Relaxed crystal structures

LiSnI3 (Cmc21), relaxed in HSE06+D3:
{"group": "Cmc2_1", "cell": {"a": 4.46, "b": 22.619, "c": 7.22}, "sites": [["Li", "4a", 0, 0.1136, 0], ["Sn", "4a", 0, 0.3435, 0.0773], ["I", "4a", 0, 0.0898, 0.3645], ["I", "4a", 0, 0.2209, 0.8241], ["I", "4a", 0, 0.4395, 0.3588]]}

LiGeI3 (Cmc21), relaxed in HSE06+D3:
{"group": "Cmc2_1", "cell": {"a": 4.163, "b": 20.822, "c": 7.15}, "sites": [["Li", "4a", 0, 0.1588, 0], ["Ge", "4a", 0, 0.3458, 0.0155], ["I", "4a", 0, 0.0807, 0.3384], ["I", "4a", 0, 0.2502, 0.6709], ["I", "4a", 0, 0.4149, 0.3446]]}

LiSnI3 (Cmc21), relaxed in HSE06+D3:
{"group": "Cmc2_1", "cell": {"a": 4.3, "b": 21.35, "c": 7.443}, "sites": [["Li", "4a", 0, 0.1532, 0], ["Sn", "4a", 0, 0.3474, 0.0038], ["I", "4a", 0, 0.0744, 0.32], ["I", "4a", 0, 0.2533, 0.6581], ["I", "4a", 0, 0.4141, 0.3524]]}

NaSnI3 (Cmc21), relaxed in HSE06+D3:
{"group": "Cmc2_1", "cell": {"a": 4.445, "b": 21.808, "c": 7.577}, "sites": [["Na", "4a", 0, 0.1598, 0], ["Sn", "4a", 0, 0.35, 0.0058], ["I", "4a", 0, 0.0743, 0.336], ["I", "4a", 0, 0.2491, 0.6624], ["I", "4a", 0, 0.4198, 0.3342]]}

LiPbI3 (Cmc21), relaxed in HSE06+D3:
{"group": "Cmc2_1", "cell": {"a": 4.542, "b": 22.724, "c": 7.262}, "sites": [["Li", "4a", 0, 0.1064, 0], ["Pb", "4a", 0, 0.3425, 0.0837], ["I", "4a", 0, 0.0921, 0.3662], ["I", "4a", 0, 0.2176, 0.8459], ["I", "4a", 0, 0.443, 0.3645]]}

LiPbCl3 (Cmc21), relaxed in HSE06+D3:
{"group": "Cmc2_1", "cell": {"a": 4.366, "b": 19.695, "c": 6.078}, "sites": [["Li", "4a", 0, 0.0802, 0], ["Pb", "4a", 0, 0.3438, 0.0683], ["Cl", "4a", 0, 0.0845, 0.3796], ["Cl", "4a", 0, 0.2004, 0.8598], ["Cl", "4a", 0, 0.4419, 0.3766]]}

LiCaCl3 (Cmc21), relaxed in HSE06+D3:
{"group": "Cmc2_1", "cell": {"a": 4.109, "b": 18.284, "c": 6.373}, "sites": [["Li", "4a", 0, 0.0818, 0], ["Ca", "4a", 0, 0.3373, 0.0772], ["Cl", "4a", 0, 0.1127, 0.3498], ["Cl", "4a", 0, 0.2136, 0.8309], ["Cl", "4a", 0, 0.4466, 0.3531]]}
